Relaxed point defects in LaCo2 (P6/mmm)

Each is one defect in a periodic cell, named by the atoms that it adds and removes. Nearby atoms may have rearranged, and its site needn't be the most stable one. Unless it was free, the lattice is the bulk crystal's, which may come from another functional.

One La vacancy (Co32La15, net moment 0.5 μB), relaxed in r2SCAN:
47
Lattice="1.9854 10.3166 0 -5.9563 -3.4389 -8.6797 -19.8543 6.8777 -17.3595" pbc="T T T"
Co -23.827 4.677 -23.871
La -21.827 3.457 -21.702
La -21.837 10.306 -21.711
Co -19.854 4.593 -19.569
Co -19.866 9.185 -19.588
Co -17.874 5.732 -19.526
Co -17.886 8.02 -19.541
Co -19.855 11.473 -19.538
Co -17.868 12.623 -19.509
La -17.914 10.241 -17.358
La -15.998 6.871 -17.322
La -15.935 13.853 -17.323
Co -13.879 1.119 -15.186
Co -15.722 4.5 -15.197
Co -13.851 5.737 -15.183
Co -13.889 8.015 -15.219
Co -15.855 9.184 -15.196
Co -11.91 9.157 -15.217
Co -15.876 11.475 -15.217
Co -13.872 12.581 -15.218
La -13.89 10.32 -13.051
La -9.929 3.443 -12.972
La -11.914 6.895 -12.993
La -9.932 10.323 -12.996
La -11.915 13.75 -13.005
Co -7.941 2.294 -10.884
Co -7.934 4.591 -10.853
Co -9.93 1.148 -10.821
Co -11.915 4.592 -10.813
Co -9.932 5.742 -10.813
Co -9.936 8.036 -10.799
Co -7.948 9.179 -10.83
Co -9.942 12.603 -10.828
La -7.898 -0.071 -8.694
La -9.922 3.441 -8.693
La -5.894 3.514 -8.689
La -7.846 6.893 -8.683
Co -3.86 6.819 -7.261
Co -5.963 5.728 -6.556
Co -5.96 1.169 -6.503
Co -3.96 2.27 -6.52
Co -4.044 4.545 -6.505
Co -5.924 8.013 -6.475
Co -3.98 9.2 -6.546
La -1.981 10.316 -4.333
Co -1.994 1.164 -2.248
Co 0.003 9.18 -2.229

One Co vacancy (Co31La16, net moment 1.8 μB), relaxed in r2SCAN:
47
Lattice="1.9854 10.3166 0 -5.9563 -3.4389 -8.6797 -19.8543 6.8777 -17.3595" pbc="T T T"
Co -23.681 4.5 -23.869
Co -21.826 12.574 -23.869
La -19.855 6.879 -21.683
La -19.858 13.753 -21.696
Co -19.853 4.586 -19.529
Co -17.872 5.73 -19.529
Co -17.874 8.027 -19.503
Co -19.857 9.169 -19.454
Co -19.854 11.457 -19.503
Co -17.868 12.606 -19.527
La -17.868 3.438 -17.375
La -15.887 6.876 -17.363
La -17.872 10.315 -17.33
Co -13.923 1.17 -15.19
Co -15.876 4.551 -15.19
Co -13.919 5.727 -15.19
Co -13.882 8.009 -15.19
Co -15.844 9.171 -15.19
Co -11.936 9.199 -15.19
Co -15.888 11.46 -15.19
Co -13.917 12.598 -15.19
La -11.912 6.875 -13.045
La -9.931 10.315 -13.016
La -11.911 13.756 -13.006
Co -11.912 4.585 -10.853
Co -7.947 4.588 -10.876
Co -9.93 5.73 -10.925
Co -9.927 8.018 -10.876
Co -7.941 9.167 -10.852
Co -9.926 1.147 -10.85
Co -7.945 2.291 -10.85
Co -9.929 12.612 -10.848
La -9.928 3.44 -8.696
La -5.96 3.437 -8.683
La -7.94 6.879 -8.693
La -3.973 6.88 -8.654
La -5.956 10.314 -8.654
Co -5.958 1.314 -6.51
Co -3.95 2.326 -6.51
Co -3.976 4.607 -6.51
Co -5.97 5.716 -6.51
Co -6.089 7.947 -6.51
La -3.974 -0.002 -4.369
La -3.973 6.88 -4.366
La -1.985 3.438 -4.324
Co -1.985 1.146 -2.166
Co -0.002 9.173 -2.172
